Relaxed point defects in Si18C20N4Al5P (Pm)

Each is one defect in a periodic cell, named by the atoms that it adds and removes. Nearby atoms may have rearranged, and its site needn't be the most stable one. Unless it was free, the lattice is the bulk crystal's, which may come from another functional.

Si in place of one P atom (Al40C160N32P7Si145, charge -1), relaxed in r2SCAN:
384
Lattice="10.6704 -12.3462 -0.0008 -10.6704 -12.3462 0.0008 -10.6613 0 -15.1179" pbc="T T T"
C -10.665 -21.606 -13.242
C -13.328 -20.063 -13.237
C -7.993 -20.062 -13.243
C -10.66 -18.519 -13.237
C -5.322 -18.518 -13.235
C -13.329 -16.975 -13.238
C -7.992 -16.973 -13.241
C -15.999 -15.433 -13.238
C -10.663 -15.433 -13.239
C -5.328 -15.432 -13.239
C -18.662 -13.892 -13.24
C -13.327 -13.891 -13.238
C -7.992 -13.89 -13.236
C -2.658 -13.89 -13.238
C -15.992 -12.347 -13.234
C -10.657 -12.347 -13.232
C -5.322 -12.346 -13.23
C 0.01 -12.346 -13.238
C -18.664 -10.804 -13.242
C -13.326 -10.803 -13.24
C -7.992 -10.802 -13.235
C -2.657 -10.802 -13.237
C -15.998 -9.259 -13.242
C -10.664 -9.259 -13.237
C -5.329 -9.259 -13.236
C -13.326 -7.716 -13.24
C -7.992 -7.717 -13.235
C -10.657 -6.172 -13.232
C -5.322 -6.173 -13.23
C -13.327 -4.628 -13.238
C -7.992 -4.629 -13.236
C -10.663 -3.086 -13.239
Si -8.887 -21.606 -12.637
Si -11.548 -20.063 -12.628
Si -6.214 -20.063 -12.629
Si -14.208 -18.519 -12.625
Si -8.876 -18.517 -12.632
Si -11.55 -16.976 -12.629
Si -6.214 -16.977 -12.628
Si -14.223 -15.432 -12.632
Si -8.887 -15.433 -12.632
Si -3.552 -15.433 -12.633
Si -16.885 -13.889 -12.627
Si -11.549 -13.89 -12.627
Si -6.214 -13.891 -12.627
Si -0.879 -13.89 -12.63
Si -19.547 -12.348 -12.631
Si -14.209 -12.346 -12.627
Si -8.874 -12.347 -12.626
Si -3.538 -12.346 -12.626
Si -16.885 -10.802 -12.628
Si -11.549 -10.803 -12.628
Si -6.214 -10.803 -12.627
Si -0.878 -10.802 -12.629
Si -14.22 -9.26 -12.635
Si -8.887 -9.259 -12.632
Si -3.551 -9.259 -12.633
Si -11.549 -7.716 -12.628
Si -6.214 -7.716 -12.627
Si -14.209 -6.174 -12.627
Si -8.874 -6.172 -12.626
Si -11.549 -4.629 -12.627
Si -6.214 -4.628 -12.627
Si -8.887 -3.086 -12.632
N -8.898 -21.606 -10.876
N -11.547 -20.063 -10.855
N -6.214 -20.064 -10.862
N -8.868 -18.511 -10.866
N -3.524 -18.521 -10.854
N -11.551 -16.973 -10.856
N -6.215 -16.977 -10.855
N -14.233 -15.431 -10.861
N -8.897 -15.433 -10.862
N -3.563 -15.434 -10.862
N -16.885 -13.888 -10.854
N -11.549 -13.89 -10.854
N -6.213 -13.891 -10.853
N -0.881 -13.891 -10.857
N 1.803 -12.354 -10.867
N -14.195 -12.344 -10.854
N -8.859 -12.346 -10.851
N -3.524 -12.346 -10.851
N -16.884 -10.801 -10.861
N -11.546 -10.803 -10.855
N -6.212 -10.802 -10.852
N -0.876 -10.802 -10.856
N -14.223 -9.259 -10.872
N -8.895 -9.259 -10.861
N -3.561 -9.259 -10.862
N -11.546 -7.716 -10.855
N -6.212 -7.716 -10.852
N -8.859 -6.172 -10.851
N -3.524 -6.173 -10.851
N -11.548 -4.628 -10.854
N -6.213 -4.628 -10.853
N -8.897 -3.086 -10.862
Al -7.999 -23.14 -10.141
Al -5.332 -21.606 -10.135
Al -8 -20.071 -10.141
Al -10.643 -18.518 -10.146
Al -5.313 -18.528 -10.146
Al -13.328 -16.961 -10.141
Al -7.996 -16.97 -10.139
Al -2.66 -16.966 -10.142
Al -10.673 -15.434 -10.141
Al -5.34 -15.437 -10.141
Al -0.003 -15.431 -10.142
Al -13.33 -13.899 -10.141
Al -7.993 -13.905 -10.141
Al -2.658 -13.904 -10.142
Al -15.983 -12.337 -10.145
Al -10.644 -12.346 -10.148
Al -5.308 -12.347 -10.148
Al 0.028 -12.347 -10.147
Al -13.328 -10.786 -10.139
Al -7.992 -10.79 -10.142
Al -2.653 -10.789 -10.142
Al -10.673 -9.259 -10.142
Al -5.335 -9.259 -10.141
Al 0.008 -9.259 -10.138
Al -13.328 -7.733 -10.139
Al -7.992 -7.729 -10.142
Al -2.653 -7.73 -10.142
Al -10.644 -6.173 -10.148
Al -5.308 -6.171 -10.148
Al -7.993 -4.614 -10.141
Al -5.34 -3.082 -10.141
Al -7.996 -1.549 -10.139
C -5.349 -21.606 -8.179
C -2.646 -20.172 -8.185
C -8.044 -20.124 -8.222
C -10.577 -18.505 -8.225
C -5.211 -18.522 -8.225
C -8.008 -16.851 -8.184
C -2.67 -16.864 -8.186
C -10.758 -15.428 -8.152
C -5.424 -15.435 -8.151
C -0.087 -15.437 -8.153
C -13.34 -14.002 -8.185
C -8.005 -14.002 -8.185
C -2.677 -14.013 -8.186
C 2.662 -14.014 -8.184
C 0.093 -12.361 -8.225
C -15.881 -12.343 -8.224
C -10.543 -12.346 -8.226
C -5.214 -12.348 -8.224
C -13.317 -10.693 -8.184
C -8.001 -10.686 -8.185
C -2.674 -10.687 -8.186
C 2.627 -10.741 -8.223
C -10.744 -9.26 -8.152
C -5.419 -9.26 -8.151
C -0.093 -9.26 -8.153
C -8.001 -7.833 -8.185
C -2.674 -7.832 -8.186
C -10.543 -6.173 -8.226
C -5.214 -6.172 -8.224
C -8.005 -4.518 -8.185
C -2.677 -4.506 -8.186
C -5.424 -3.084 -8.151
Si -4.431 -23.133 -7.591
Si -7.138 -21.606 -7.603
Si -4.431 -20.078 -7.591
Al -7.093 -18.531 -7.583
Al -1.74 -18.521 -7.571
Si -9.781 -16.977 -7.58
Si -4.444 -16.984 -7.578
Si 0.895 -16.977 -7.579
P -12.479 -15.428 -7.595
P -7.145 -15.433 -7.595
P -1.808 -15.437 -7.596
Si -9.775 -13.889 -7.578
Si -4.444 -13.895 -7.577
Si 0.889 -13.888 -7.581
Al -1.756 -12.352 -7.571
Al -12.41 -12.345 -7.57
Al -7.081 -12.346 -7.571
Al 3.577 -12.334 -7.583
Si -9.772 -10.803 -7.578
Si -4.44 -10.804 -7.577
Si 0.9 -10.817 -7.597
P -12.467 -9.26 -7.598
P -7.138 -9.26 -7.595
P -1.804 -9.26 -7.597
Si -9.772 -7.716 -7.578
Si -4.44 -7.715 -7.577
Si 0.9 -7.702 -7.597
Al -7.081 -6.173 -7.571
Al -1.756 -6.167 -7.571
Si -4.444 -4.625 -7.577
P -7.145 -3.087 -7.595
Si -4.444 -1.536 -7.578
C -4.444 -23.151 -5.673
C -1.779 -21.606 -5.737
C -4.444 -20.061 -5.673
C -9.783 -16.978 -5.672
C -4.447 -16.978 -5.672
C 0.888 -16.977 -5.673
C -7.12 -15.433 -5.735
C -1.784 -15.434 -5.736
C 3.551 -15.433 -5.736
C -9.782 -13.888 -5.672
C -4.448 -13.889 -5.672
C 0.887 -13.888 -5.673
C -9.78 -10.804 -5.672
C -4.447 -10.805 -5.672
C 0.887 -10.804 -5.677
C -7.117 -9.26 -5.736
C -1.783 -9.26 -5.736
C 3.556 -9.26 -5.674
C -9.78 -7.715 -5.672
C -4.447 -7.715 -5.672
C 0.887 -7.715 -5.677
C -4.448 -4.63 -5.672
C -1.784 -3.086 -5.736
C -4.447 -1.541 -5.672
C -7.112 -18.522 -5.59
C -1.778 -18.519 -5.589
C -12.448 -12.346 -5.588
C -7.114 -12.347 -5.59
C -1.782 -12.347 -5.589
C 3.558 -12.344 -5.591
C -7.114 -6.173 -5.59
C -1.782 -6.172 -5.589
Si -3.573 -21.606 -5.071
Si -6.231 -20.061 -5.055
Si -0.89 -20.048 -5.06
Si -8.882 -18.525 -5.053
Si -3.552 -18.524 -5.051
Si -6.228 -16.997 -5.061
Si -0.891 -16.992 -5.059
Si -8.907 -15.435 -5.067
Si -3.571 -15.436 -5.068
Si 1.764 -15.43 -5.068
Si -11.562 -13.873 -5.058
Si -6.227 -13.877 -5.059
Si -0.891 -13.874 -5.06
Si 4.442 -13.868 -5.062
Si 1.788 -12.34 -5.054
Si -11.561 -10.817 -5.059
Si -6.225 -10.819 -5.059
Si -0.886 -10.818 -5.063
Si 4.44 -10.804 -5.055
Si -8.904 -9.26 -5.067
Si -3.567 -9.26 -5.069
Si 1.78 -9.259 -5.068
Si -6.225 -7.7 -5.058
Si -0.886 -7.701 -5.063
Si -6.227 -4.642 -5.059
Si -0.891 -4.645 -5.061
Si -3.571 -3.083 -5.068
Si -14.222 -12.341 -5.05
Si -8.885 -12.347 -5.048
Si -3.55 -12.348 -5.048
Si -8.885 -6.172 -5.048
Si -3.55 -6.171 -5.048
C -3.55 -21.606 -3.155
C -8.885 -15.434 -3.156
C -3.549 -15.432 -3.157
C 1.785 -15.431 -3.157
C -8.885 -9.26 -3.157
C -3.551 -9.26 -3.158
C -3.549 -3.088 -3.157
C -0.89 -23.135 -3.147
C -0.89 -20.077 -3.147
C -3.57 -18.519 -3.137
C 1.764 -18.519 -3.138
C -6.225 -16.962 -3.146
C -0.89 -16.962 -3.147
C 4.444 -16.962 -3.148
C -6.226 -13.903 -3.147
C -0.89 -13.902 -3.147
C 4.445 -13.904 -3.147
C -8.907 -12.347 -3.137
C -3.572 -12.346 -3.137
C 1.765 -12.344 -3.137
C 7.1 -12.347 -3.137
C -6.226 -10.789 -3.147
C -0.891 -10.789 -3.148
C 4.449 -10.795 -3.136
C 1.779 -9.26 -3.147
C -6.226 -7.73 -3.147
C -0.891 -7.73 -3.147
C 4.449 -7.724 -3.136
C -3.572 -6.173 -3.137
C 1.765 -6.175 -3.137
C -0.89 -4.617 -3.147
C -0.89 -1.558 -3.147
Si -7.115 -18.521 -2.552
Si -1.783 -18.519 -2.555
Si -12.453 -12.346 -2.554
Si -7.117 -12.347 -2.554
Si -1.781 -12.345 -2.555
Si 3.555 -12.345 -2.553
Si -7.117 -6.173 -2.554
Si -1.781 -6.175 -2.555
Si -1.78 -21.606 -2.535
Si -4.449 -20.064 -2.539
Si 0.887 -20.065 -2.542
Si -4.448 -16.974 -2.542
Si 0.887 -16.971 -2.542
Si -7.112 -15.435 -2.535
Si -1.777 -15.432 -2.536
Si 3.558 -15.431 -2.536
Si -9.783 -13.894 -2.541
Si -4.448 -13.892 -2.541
Si 0.889 -13.888 -2.542
Si 6.223 -13.892 -2.543
Si -9.784 -10.801 -2.541
Si -4.448 -10.8 -2.541
Si 0.888 -10.798 -2.54
Si 6.221 -10.801 -2.54
Si -7.113 -9.26 -2.534
Si -1.776 -9.26 -2.537
Si 3.558 -9.26 -2.539
Si -4.448 -7.72 -2.541
Si 0.888 -7.722 -2.54
Si -4.448 -4.627 -2.541
Si 0.889 -4.631 -2.542
Si -1.777 -3.088 -2.536
C -1.781 -21.606 -0.632
C 0.888 -20.065 -0.637
C -1.777 -18.519 -0.641
C 3.558 -18.519 -0.643
C -4.447 -16.974 -0.635
C 0.889 -16.973 -0.636
C -7.116 -15.433 -0.633
C -1.781 -15.433 -0.633
C 3.554 -15.433 -0.634
C -4.447 -13.892 -0.635
C 0.889 -13.892 -0.635
C 6.224 -13.892 -0.635
C -7.112 -12.347 -0.642
C -1.777 -12.346 -0.641
C 3.558 -12.347 -0.637
C 8.893 -12.346 -0.642
C -9.782 -10.801 -0.636
C -4.447 -10.801 -0.636
C 0.888 -10.801 -0.632
C 6.224 -10.801 -0.631
C -7.117 -9.26 -0.634
C -1.781 -9.26 -0.634
C 3.554 -9.26 -0.631
C -4.447 -7.719 -0.636
C 0.888 -7.718 -0.632
C 6.224 -7.719 -0.631
C -1.777 -6.174 -0.641
C 3.558 -6.173 -0.637
C -4.447 -4.628 -0.635
C 0.889 -4.628 -0.635
C -1.781 -3.087 -0.633
C 0.889 -1.547 -0.636
Si -0.002 -21.606 -0.026
Si -2.668 -20.062 -0.027
Si 2.668 -20.061 -0.029
Si -5.334 -18.519 -0.026
Si 0.001 -18.519 -0.029
Si -2.667 -16.977 -0.028
Si 2.669 -16.976 -0.029
Si -5.337 -15.433 -0.026
Si -0.001 -15.432 -0.026
Si 5.334 -15.433 -0.027
Si -8.002 -13.89 -0.028
Si -2.667 -13.889 -0.028
Si 2.669 -13.888 -0.027
Si 8.003 -13.889 -0.029
Si -10.67 -12.347 -0.029
Si -5.334 -12.346 -0.027
Si 0.002 -12.346 -0.027
Si 5.337 -12.347 -0.026
Si -8.003 -10.804 -0.028
Si -2.667 -10.804 -0.028
Si 2.668 -10.804 -0.027
Si 8.003 -10.804 -0.028
Si -5.337 -9.26 -0.025
Si -0.002 -9.26 -0.025
Si 5.333 -9.26 -0.025
Si -2.667 -7.716 -0.028
Si 2.668 -7.716 -0.027
Si -5.334 -6.174 -0.027
Si 0.002 -6.174 -0.027
Si -2.667 -4.631 -0.028
Si 2.669 -4.631 -0.027
Si -0.001 -3.088 -0.026
